Relaxed structures from a DFT study of these cases:
- a top Hf atom (originally bonded to 5 O) carrying 1 acnac (the surface has 1 H on its O atoms; acnac = 4-iminopent-2-en-2-olate) on bare amorphous HfO2
- the reaction Hf(acnac)* + Hacnac(g) → Hf(acnac)2* + H* (on O) (acnac = 4-iminopent-2-en-2-olate) at a top Hf atom (originally bonded to 5 O) on bare amorphous HfO2
- a top Hf atom (originally bonded to 5 O) carrying 2 acnac (the surface has 2 H on its O atoms; acnac = 4-iminopent-2-en-2-olate) on bare amorphous HfO2

They can include metastable forms and reference structures, such as a clean host or a free molecule. Learned potentials proposed many of the starting structures, and made any amorphous part.

A slab (C10H24Hf28N2O61), relaxed in r2SCAN+rVV10 with the first 49 atoms held:
125
Lattice="11.0452 0 0 -0.3012 10.8186 0 0 0 30" pbc="T T F"
H 3.936 6.808 6
O 4.147 7.473 6.655
H 0.503 1.544 7.021
H 2.618 3.776 7.005
O 1.034 0.885 7.479
O 1.971 3.436 7.627
H 6.892 8.544 7.691
O 1.544 9.102 7.87
O 9.528 8.735 8.066
Hf 3.057 7.979 8.209
H 4.377 10.627 8.22
O 2.018 6.307 8.3
O 4.565 9.685 8.312
O 6.901 8.257 8.61
Hf -0.088 9.996 8.559
O 10.165 4.413 8.75
Hf 2.333 1.742 8.914
O 4.261 1.958 8.916
Hf 1.026 4.792 8.981
H 6.879 6.044 8.958
O 9.872 0.572 9.287
O 6.962 5.309 9.578
O 7.571 2.533 9.751
Hf 8.725 8.243 9.782
O 1.72 0.124 9.932
Hf 5.617 9.168 10.042
O 1.548 3.061 10.13
Hf 8.717 4.309 10.109
O 3.958 7.954 10.117
Hf 5.618 2.347 10.356
O 9.403 6.454 10.389
O 10.53 9.066 10.431
O 5.564 0.263 10.567
Hf 8.797 1.012 10.78
O 7.66 9.826 10.836
O 0.983 5.385 10.872
O 5.046 4.194 10.951
O 6.887 7.56 10.973
O 9.74 2.813 11.216
Hf 6.206 5.764 11.69
O 1.466 8.172 11.661
Hf 0.733 10.249 11.7
Hf -0.152 6.857 11.828
Hf 0.517 3.438 11.92
O 7.726 4.499 11.956
O 4.279 2.079 12.061
O 6.846 1.814 12.203
Hf 3.387 7.977 12.179
O 5.192 9.052 12.168
O 9.925 0.166 12.279
O 4.192 6.142 12.285
O 1.003 1.461 12.41
O 2.816 10.191 12.539
Hf 5.163 0.289 12.642
O 10.419 5.079 12.704
Hf 4.071 3.96 12.771
Hf 7.395 8.702 12.752
O 9.421 8.058 12.851
O 2.115 3.95 13.053
O 6.705 6.902 13.417
Hf 7.49 3.14 13.638
O 6.685 10.432 13.58
O 5.811 4.424 13.661
O 0.461 9.883 13.697
Hf 10.688 0.979 14.009
O 10.934 3.057 14.123
O 0.54 6.88 14.078
H 4.289 6.241 14.174
O 3.079 8.158 14.256
O 8.723 1.606 14.442
O 4.456 0.296 14.525
O 8.444 4.738 14.572
Hf 2.297 10.074 14.721
O 3.829 2.98 14.764
Hf 10.502 5.15 14.765
O 3.797 5.673 14.786
Hf 10.35 8.501 14.817
Hf 1.864 3.044 14.856
O 7.907 8.625 14.93
O 1.464 1.088 15.155
Hf 7.615 6.477 15.158
O 6.36 2.598 15.258
Hf 7.684 10.683 15.276
O 1.343 4.818 15.504
O 9.698 10.395 15.453
Hf 2.188 6.811 15.695
O 9.566 6.796 15.674
Hf 5.039 4.297 15.934
O 1.115 8.723 15.851
Hf 5.108 1.261 16.209
O 6.375 5.701 16.414
H 9.439 3.327 16.603
O 6.679 0.161 16.695
H 4.071 8.701 16.693
O 3.175 10.714 16.693
N 9.949 4.189 16.793
N 3.703 7.818 17.037
O 3.36 5.166 17.106
O 4.784 2.852 17.303
O 0.9 6.489 17.314
H 2.597 10.63 17.456
C 9.615 4.644 17.977
H 8.382 2.903 18.34
C 0.073 6.695 18.271
C 4.078 7.616 18.272
H 5.28 9.411 18.306
C 3.302 5.294 18.414
H 0.289 8.793 18.406
C 10.07 5.848 18.594
H 1.759 3.948 18.848
C 8.583 3.884 18.772
H 7.646 4.448 18.761
H 3.379 3.245 18.938
C 3.683 6.464 19.012
C 4.92 8.635 18.981
C 0.314 7.935 19.083
C 2.787 4.129 19.182
H 9.526 6.119 19.491
H 1.322 7.893 19.504
H 5.774 8.149 19.456
H 8.885 3.766 19.814
H 4.337 9.102 19.78
H 10.633 8.068 19.882
H 3.75 6.502 20.092
H 2.785 4.315 20.255

A slab (C10H24Hf28N2O61), relaxed in r2SCAN+rVV10 with the first 49 atoms held:
125
Lattice="11.0452 0 0 -0.3012 10.8186 0 0 0 30" pbc="T T F"
H 3.936 6.808 6
O 4.147 7.473 6.655
H 0.503 1.544 7.021
H 2.618 3.776 7.005
O 1.034 0.885 7.479
O 1.971 3.436 7.627
H 6.892 8.544 7.691
O 1.544 9.102 7.87
O 9.528 8.735 8.066
Hf 3.057 7.979 8.209
H 4.377 10.627 8.22
O 2.018 6.307 8.3
O 4.565 9.685 8.312
O 6.901 8.257 8.61
Hf -0.088 9.996 8.559
O 10.165 4.413 8.75
Hf 2.333 1.742 8.914
O 4.261 1.958 8.916
Hf 1.026 4.792 8.981
H 6.879 6.044 8.958
O 9.872 0.572 9.287
O 6.962 5.309 9.578
O 7.571 2.533 9.751
Hf 8.725 8.243 9.782
O 1.72 0.124 9.932
Hf 5.617 9.168 10.042
O 1.548 3.061 10.13
Hf 8.717 4.309 10.109
O 3.958 7.954 10.117
Hf 5.618 2.347 10.356
O 9.403 6.454 10.389
O 10.53 9.066 10.431
O 5.564 0.263 10.567
Hf 8.797 1.012 10.78
O 7.66 9.826 10.836
O 0.983 5.385 10.872
O 5.046 4.194 10.951
O 6.887 7.56 10.973
O 9.74 2.813 11.216
Hf 6.206 5.764 11.69
O 1.466 8.172 11.661
Hf 0.733 10.249 11.7
Hf -0.152 6.857 11.828
Hf 0.517 3.438 11.92
O 7.726 4.499 11.956
O 4.279 2.079 12.061
O 6.846 1.814 12.203
Hf 3.387 7.977 12.179
O 5.192 9.052 12.168
O 4.158 6.126 12.201
O 9.852 0.137 12.308
O 0.896 1.438 12.336
Hf 5.144 0.301 12.637
O 10.344 5.026 12.613
O 2.802 10.199 12.56
Hf 3.966 4.089 12.726
Hf 7.384 8.704 12.74
O 9.376 8.046 12.835
O 2.08 3.74 13.199
O 6.717 6.868 13.413
Hf 7.466 3.103 13.635
O 6.678 10.429 13.571
O 5.733 4.339 13.661
O 0.442 9.852 13.681
O 0.45 6.88 13.903
Hf 10.679 0.993 13.987
O 10.891 3.066 14.248
O 3.074 8.102 14.223
O 8.694 1.602 14.431
O 4.496 0.164 14.563
Hf 10.428 5.157 14.594
O 8.4 4.7 14.661
O 3.621 5.312 14.669
Hf 2.263 10.043 14.722
Hf 10.343 8.487 14.793
O 1.478 1.053 15.033
O 7.881 8.613 14.951
O 6.294 2.548 15.218
Hf 1.792 3.065 15.209
Hf 7.593 6.504 15.169
Hf 7.672 10.69 15.26
O 3.725 2.709 15.386
O 9.688 10.383 15.43
O 1.13 4.991 15.517
Hf 2.321 6.667 15.579
O 9.574 6.762 15.674
Hf 5.01 4.342 15.768
O 1.104 8.626 15.813
Hf 5.031 1.222 16.188
O 6.31 5.737 16.386
H 4.206 8.575 16.462
O 6.652 0.165 16.671
O 3.103 10.734 16.738
N 3.834 7.729 16.882
H 10.202 1.457 17.107
O 3.421 5.08 17.123
O 1.05 3.024 17.177
H 8.897 2.65 17.358
H 2.443 10.789 17.434
O 5.153 2.9 17.532
C 10.917 3.434 17.524
N 1.092 6.597 17.568
C 9.89 2.331 17.679
C 10.493 4.721 17.815
H 5.97 2.976 18.034
H 1.189 7.531 17.958
H 5.497 9.371 18
C 0.034 6.027 18.063
C 4.27 7.593 18.108
H 9.46 4.712 18.155
C 3.486 5.287 18.417
H 9.235 6.96 18.59
H 9.83 2.031 18.73
C 5.144 8.641 18.726
C 3.922 6.483 18.922
H 3.405 3.231 18.97
C 10.23 6.829 19.025
H 10.656 7.813 19.219
H 6 8.17 19.214
H 1.942 4.152 19.272
C 3.034 4.19 19.32
H 4.586 9.167 19.507
H 10.099 6.299 19.97
H 4.075 6.569 19.99
H 3.339 4.372 20.349

A slab (C10H24Hf28N2O61), relaxed in r2SCAN+rVV10 with the first 49 atoms held:
125
Lattice="11.0452 0 0 -0.3012 10.8186 0 0 0 30" pbc="T T F"
H 3.936 6.808 6
O 4.147 7.473 6.655
H 0.503 1.544 7.021
H 2.618 3.776 7.005
O 1.034 0.885 7.479
O 1.971 3.436 7.627
H 6.892 8.544 7.691
O 1.544 9.102 7.87
O 9.528 8.735 8.066
Hf 3.057 7.979 8.209
H 4.377 10.627 8.22
O 2.018 6.307 8.3
O 4.565 9.685 8.312
O 6.901 8.257 8.61
Hf -0.088 9.996 8.559
O 10.165 4.413 8.75
Hf 2.333 1.742 8.914
O 4.261 1.958 8.916
Hf 1.026 4.792 8.981
H 6.879 6.044 8.958
O 9.872 0.572 9.287
O 6.962 5.309 9.578
O 7.571 2.533 9.751
Hf 8.725 8.243 9.782
O 1.72 0.124 9.932
Hf 5.617 9.168 10.042
O 1.548 3.061 10.13
Hf 8.717 4.309 10.109
O 3.958 7.954 10.117
Hf 5.618 2.347 10.356
O 9.403 6.454 10.389
O 10.53 9.066 10.431
O 5.564 0.263 10.567
Hf 8.797 1.012 10.78
O 7.66 9.826 10.836
O 0.983 5.385 10.872
O 5.046 4.194 10.951
O 6.887 7.56 10.973
O 9.74 2.813 11.216
Hf 6.206 5.764 11.69
O 1.466 8.172 11.661
Hf 0.733 10.249 11.7
Hf -0.152 6.857 11.828
Hf 0.517 3.438 11.92
O 7.726 4.499 11.956
O 4.279 2.079 12.061
O 6.846 1.814 12.203
Hf 3.387 7.977 12.179
O 5.192 9.052 12.168
O 9.931 0.165 12.284
O 0.976 1.474 12.342
O 4.176 6.135 12.333
O 2.819 10.213 12.547
Hf 5.163 0.308 12.64
O 10.31 5.058 12.591
Hf 7.361 8.722 12.735
Hf 3.997 3.951 12.772
O 9.375 8.085 12.806
O 2.052 4.088 13.134
O 6.746 6.897 13.415
Hf 7.481 3.12 13.61
O 6.683 10.452 13.572
O 5.773 4.42 13.667
O 0.467 9.871 13.717
Hf 10.749 1.033 13.998
O 0.416 6.933 13.962
O -0.081 3.114 14.164
O 2.959 8.14 14.247
O 8.763 1.663 14.386
O 4.489 0.232 14.53
Hf 10.393 5.183 14.566
O 3.807 2.903 14.679
O 8.39 4.71 14.693
Hf 10.181 8.542 14.724
Hf 2.337 10.127 14.704
O 7.937 8.668 14.917
O 1.539 1.171 15.018
O 6.339 2.441 15.144
Hf 1.878 3.211 15.106
Hf 7.579 6.514 15.185
Hf 7.673 10.794 15.252
O 3.536 5.373 15.406
O 9.682 10.445 15.421
O 0.972 4.982 15.636
Hf 2.141 6.763 15.668
O 9.557 6.794 15.68
Hf 5.128 4.223 15.787
O 0.985 8.718 15.935
Hf 5.056 1.206 16.242
O 6.289 5.77 16.384
H 4.522 7.652 16.424
O 6.668 0.152 16.694
O 3.078 10.795 16.673
H 1.051 8.992 16.919
N 3.666 7.799 16.96
O 4.797 2.905 17.22
N 1.816 2.975 17.291
H 2.513 10.46 17.408
H 2.228 2.056 17.456
O 1.467 6.396 17.612
H 5.951 8.854 18.045
H 5.906 7.092 18.228
H 10.428 7.661 18.228
C 3.988 8.064 18.211
C 1.076 3.299 18.332
C 0.513 5.843 18.266
O 1.312 9.616 18.263
C 0.353 4.497 18.583
C 5.454 8.027 18.565
C 10.566 6.799 18.879
H 0.901 1.243 18.973
H 9.607 6.323 19.079
H 10.622 4.351 19.326
C 3.116 8.413 19.274
C 1.918 9.116 19.278
C 0.965 2.244 19.406
H 5.62 8.157 19.632
H -0.075 7.169 19.825
H 1.873 2.286 20.017
H 0.116 2.412 20.066
H 3.545 8.267 20.258
H 0.229 9.426 20.546
C 1.316 9.473 20.616
H 1.573 10.507 20.863
H 1.667 8.83 21.422

A slab (C10H24Hf28N2O61), relaxed in r2SCAN+rVV10 with the first 49 atoms held:
125
Lattice="11.0452 0 0 -0.3012 10.8186 0 0 0 30" pbc="T T F"
H 3.936 6.808 6
O 4.147 7.473 6.655
H 0.503 1.544 7.021
H 2.618 3.776 7.005
O 1.034 0.885 7.479
O 1.971 3.436 7.627
H 6.892 8.544 7.691
O 1.544 9.102 7.87
O 9.528 8.735 8.066
Hf 3.057 7.979 8.209
H 4.377 10.627 8.22
O 2.018 6.307 8.3
O 4.565 9.685 8.312
O 6.901 8.257 8.61
Hf -0.088 9.996 8.559
O 10.165 4.413 8.75
Hf 2.333 1.742 8.914
O 4.261 1.958 8.916
Hf 1.026 4.792 8.981
H 6.879 6.044 8.958
O 9.872 0.572 9.287
O 6.962 5.309 9.578
O 7.571 2.533 9.751
Hf 8.725 8.243 9.782
O 1.72 0.124 9.932
Hf 5.617 9.168 10.042
O 1.548 3.061 10.13
Hf 8.717 4.309 10.109
O 3.958 7.954 10.117
Hf 5.618 2.347 10.356
O 9.403 6.454 10.389
O 10.53 9.066 10.431
O 5.564 0.263 10.567
Hf 8.797 1.012 10.78
O 7.66 9.826 10.836
O 0.983 5.385 10.872
O 5.046 4.194 10.951
O 6.887 7.56 10.973
O 9.74 2.813 11.216
Hf 6.206 5.764 11.69
O 1.466 8.172 11.661
Hf 0.733 10.249 11.7
Hf -0.152 6.857 11.828
Hf 0.517 3.438 11.92
O 7.726 4.499 11.956
O 4.279 2.079 12.061
O 6.846 1.814 12.203
Hf 3.387 7.977 12.179
O 5.192 9.052 12.168
O 4.175 6.13 12.249
O 9.881 0.151 12.301
O 0.932 1.459 12.356
O 2.794 10.209 12.545
Hf 5.145 0.288 12.616
O 10.34 5.037 12.61
Hf 7.4 8.705 12.733
Hf 4.006 4.023 12.793
O 9.394 8.056 12.838
O 2.06 3.924 13.147
O 6.753 6.887 13.411
Hf 7.471 3.148 13.637
O 6.696 10.428 13.565
O 5.789 4.413 13.67
O 0.445 9.875 13.692
O 0.469 6.89 13.918
Hf 10.69 1.013 13.991
O 10.94 3.086 14.231
O 3.049 8.132 14.228
O 8.698 1.625 14.425
O 4.512 0.098 14.538
Hf 10.477 5.179 14.586
O 8.457 4.71 14.652
Hf 2.255 10.057 14.725
O 3.83 2.808 14.844
O 3.622 5.385 14.779
Hf 10.34 8.501 14.804
O 1.477 1.106 15.045
O 7.945 8.623 14.952
Hf 1.864 3.105 15.092
Hf 7.639 6.509 15.158
Hf 7.697 10.697 15.246
O 6.347 2.683 15.334
O 9.714 10.417 15.445
O 1.129 4.977 15.601
Hf 2.332 6.721 15.624
O 9.619 6.756 15.704
Hf 5.021 4.407 15.813
O 1.09 8.658 15.831
Hf 5.054 1.274 16.051
O 6.352 5.772 16.374
H 4.142 8.759 16.403
O 6.629 0.2 16.594
O 3.347 0.107 16.69
N 3.801 7.926 16.873
H 2.63 0.421 17.249
O 1.828 3.064 17.218
O 3.643 5.28 17.303
H 10.992 1.334 17.439
O 4.71 2.848 17.374
N 1.196 6.626 17.623
H 3.809 2.98 17.704
C 0.736 3.265 17.908
H 1.089 7.601 17.889
H 5.506 9.618 18.011
C 4.159 7.945 18.134
C 0.07 1.974 18.319
C 0.155 4.449 18.325
C 0.393 5.881 18.323
C 3.767 5.568 18.569
C 4.825 9.151 18.722
H 10.152 2.117 18.804
H 10.326 4.235 18.932
H 0.733 1.434 19.004
H 9.49 6.431 19.012
C 3.947 6.852 19.007
H 4.063 9.898 18.964
C 10.531 6.58 19.313
H 2.892 3.803 19.401
H 10.73 7.651 19.353
H 4.651 3.863 19.53
C 3.741 4.463 19.586
H 5.363 8.899 19.634
H 4.104 7.014 20.064
H 10.641 6.158 20.313
H 3.653 4.876 20.589

A slab (C10H24Hf28N2O61), relaxed in r2SCAN+rVV10 with the first 49 atoms held:
125
Lattice="11.0452 0 0 -0.3012 10.8186 0 0 0 30" pbc="T T F"
H 3.936 6.808 6
O 4.147 7.473 6.655
H 0.503 1.544 7.021
H 2.618 3.776 7.005
O 1.034 0.885 7.479
O 1.971 3.436 7.627
H 6.892 8.544 7.691
O 1.544 9.102 7.87
O 9.528 8.735 8.066
Hf 3.057 7.979 8.209
H 4.377 10.627 8.22
O 2.018 6.307 8.3
O 4.565 9.685 8.312
O 6.901 8.257 8.61
Hf -0.088 9.996 8.559
O 10.165 4.413 8.75
Hf 2.333 1.742 8.914
O 4.261 1.958 8.916
Hf 1.026 4.792 8.981
H 6.879 6.044 8.958
O 9.872 0.572 9.287
O 6.962 5.309 9.578
O 7.571 2.533 9.751
Hf 8.725 8.243 9.782
O 1.72 0.124 9.932
Hf 5.617 9.168 10.042
O 1.548 3.061 10.13
Hf 8.717 4.309 10.109
O 3.958 7.954 10.117
Hf 5.618 2.347 10.356
O 9.403 6.454 10.389
O 10.53 9.066 10.431
O 5.564 0.263 10.567
Hf 8.797 1.012 10.78
O 7.66 9.826 10.836
O 0.983 5.385 10.872
O 5.046 4.194 10.951
O 6.887 7.56 10.973
O 9.74 2.813 11.216
Hf 6.206 5.764 11.69
O 1.466 8.172 11.661
Hf 0.733 10.249 11.7
Hf -0.152 6.857 11.828
Hf 0.517 3.438 11.92
O 7.726 4.499 11.956
O 4.279 2.079 12.061
O 6.846 1.814 12.203
Hf 3.387 7.977 12.179
O 5.192 9.052 12.168
O 9.904 0.159 12.296
O 4.191 6.139 12.312
O 0.957 1.459 12.359
O 2.815 10.187 12.547
Hf 5.167 0.292 12.646
O 10.331 5.038 12.612
Hf 7.388 8.706 12.743
Hf 4.018 3.942 12.798
O 9.377 8.082 12.812
O 2.069 3.965 13.135
O 6.724 6.891 13.428
Hf 7.487 3.131 13.625
O 6.68 10.428 13.592
O 5.794 4.399 13.676
O 0.461 9.879 13.697
O 0.42 6.918 13.884
Hf 10.716 1.007 13.994
O 10.955 3.095 14.191
H 4.268 6.214 14.151
O 3.077 8.141 14.263
O 8.741 1.62 14.414
O 4.447 0.286 14.525
Hf 10.485 5.192 14.585
O 8.464 4.701 14.658
Hf 2.3 10.07 14.706
O 3.776 3.004 14.83
O 3.819 5.681 14.829
Hf 10.316 8.51 14.772
O 7.95 8.631 14.942
O 1.529 1.096 15.057
Hf 1.816 3.115 15.114
O 6.349 2.53 15.211
Hf 7.626 6.483 15.169
Hf 7.708 10.711 15.264
O 9.724 10.421 15.45
O 1.232 5.038 15.498
O 9.606 6.774 15.66
Hf 2.268 6.825 15.775
O 1.097 8.62 15.836
Hf 5.085 4.264 15.924
Hf 5.119 1.224 16.22
O 6.391 5.71 16.417
O 6.7 0.134 16.692
H 4.125 8.695 16.698
O 3.171 10.678 16.693
N 0.882 2.882 17.133
O 3.437 5.106 17.145
N 3.8 7.8 17.054
H 0.839 1.872 17.248
O 4.885 2.822 17.311
H 8.828 2.636 17.528
H 2.646 10.534 17.484
C 10.823 3.411 17.643
O 1.171 6.426 17.615
C 10.447 4.767 17.838
H 10.04 1.406 17.927
C 0.01 6.044 17.947
C 9.745 2.444 18.093
H 10.412 8.065 18.117
H 9.424 4.817 18.197
H 5.476 9.376 18.22
C 4.266 7.585 18.259
C 3.517 5.248 18.453
H 9.158 6.89 18.626
C 10.223 7.113 18.615
C 5.124 8.621 18.922
H 3.601 3.197 18.977
C 3.96 6.421 19.005
H 9.502 2.584 19.148
H 2.03 3.963 19.176
C 3.105 4.107 19.312
H 5.984 8.147 19.4
H 10.568 7.217 19.649
H 4.554 9.115 19.715
H 4.14 6.448 20.072
H 3.314 4.305 20.362

A slab (C10H24Hf28N2O61), relaxed in r2SCAN+rVV10 with the first 49 atoms held:
125
Lattice="11.0452 0 0 -0.3012 10.8186 0 0 0 30" pbc="T T F"
H 3.936 6.808 6
O 4.147 7.473 6.655
H 0.503 1.544 7.021
H 2.618 3.776 7.005
O 1.034 0.885 7.479
O 1.971 3.436 7.627
H 6.892 8.544 7.691
O 1.544 9.102 7.87
O 9.528 8.735 8.066
Hf 3.057 7.979 8.209
H 4.377 10.627 8.22
O 2.018 6.307 8.3
O 4.565 9.685 8.312
O 6.901 8.257 8.61
Hf -0.088 9.996 8.559
O 10.165 4.413 8.75
Hf 2.333 1.742 8.914
O 4.261 1.958 8.916
Hf 1.026 4.792 8.981
H 6.879 6.044 8.958
O 9.872 0.572 9.287
O 6.962 5.309 9.578
O 7.571 2.533 9.751
Hf 8.725 8.243 9.782
O 1.72 0.124 9.932
Hf 5.617 9.168 10.042
O 1.548 3.061 10.13
Hf 8.717 4.309 10.109
O 3.958 7.954 10.117
Hf 5.618 2.347 10.356
O 9.403 6.454 10.389
O 10.53 9.066 10.431
O 5.564 0.263 10.567
Hf 8.797 1.012 10.78
O 7.66 9.826 10.836
O 0.983 5.385 10.872
O 5.046 4.194 10.951
O 6.887 7.56 10.973
O 9.74 2.813 11.216
Hf 6.206 5.764 11.69
O 1.466 8.172 11.661
Hf 0.733 10.249 11.7
Hf -0.152 6.857 11.828
Hf 0.517 3.438 11.92
O 7.726 4.499 11.956
O 4.279 2.079 12.061
O 6.846 1.814 12.203
Hf 3.387 7.977 12.179
O 5.192 9.052 12.168
O 9.904 0.159 12.296
O 4.191 6.139 12.312
O 0.957 1.46 12.359
O 2.815 10.187 12.547
Hf 5.167 0.292 12.646
O 10.331 5.038 12.612
Hf 7.388 8.706 12.743
Hf 4.018 3.942 12.798
O 9.376 8.082 12.811
O 2.069 3.966 13.135
O 6.724 6.89 13.428
Hf 7.488 3.131 13.625
O 6.68 10.429 13.592
O 5.794 4.399 13.677
O 0.461 9.879 13.697
O 0.419 6.918 13.884
Hf 10.716 1.007 13.994
O 10.955 3.095 14.192
H 4.268 6.213 14.151
O 3.077 8.14 14.263
O 8.741 1.62 14.413
O 4.447 0.286 14.525
Hf 10.485 5.193 14.586
O 8.464 4.702 14.657
Hf 2.3 10.069 14.706
O 3.777 3.004 14.829
O 3.82 5.681 14.829
Hf 10.316 8.51 14.772
O 7.95 8.631 14.942
O 1.529 1.096 15.057
Hf 1.816 3.115 15.113
O 6.348 2.529 15.21
Hf 7.626 6.483 15.169
Hf 7.708 10.712 15.264
O 9.724 10.421 15.449
O 1.232 5.038 15.498
O 9.606 6.775 15.661
Hf 2.269 6.825 15.775
O 1.097 8.62 15.835
Hf 5.085 4.264 15.924
Hf 5.119 1.223 16.22
O 6.392 5.71 16.417
O 6.7 0.134 16.692
H 4.128 8.694 16.697
O 3.172 10.675 16.693
N 0.887 2.882 17.134
O 3.438 5.105 17.146
N 3.803 7.799 17.053
H 0.847 1.872 17.25
O 4.885 2.822 17.311
H 2.65 10.523 17.485
H 8.822 2.653 17.579
C 10.829 3.41 17.646
O 1.17 6.431 17.616
C 10.451 4.766 17.84
H 10.038 1.406 17.906
C 0.012 6.043 17.951
C 9.757 2.441 18.106
H 10.408 8.063 18.131
H 9.428 4.814 18.199
H 5.484 9.371 18.218
C 4.268 7.584 18.258
C 3.519 5.248 18.453
H 9.158 6.881 18.634
C 10.223 7.108 18.625
C 5.125 8.621 18.922
H 3.598 3.196 18.974
C 3.963 6.42 19.005
H 9.552 2.557 19.172
H 2.03 3.967 19.183
C 3.107 4.107 19.313
H 5.979 8.149 19.411
H 10.567 7.206 19.659
H 4.549 9.123 19.707
H 4.144 6.447 20.072
H 3.322 4.304 20.362
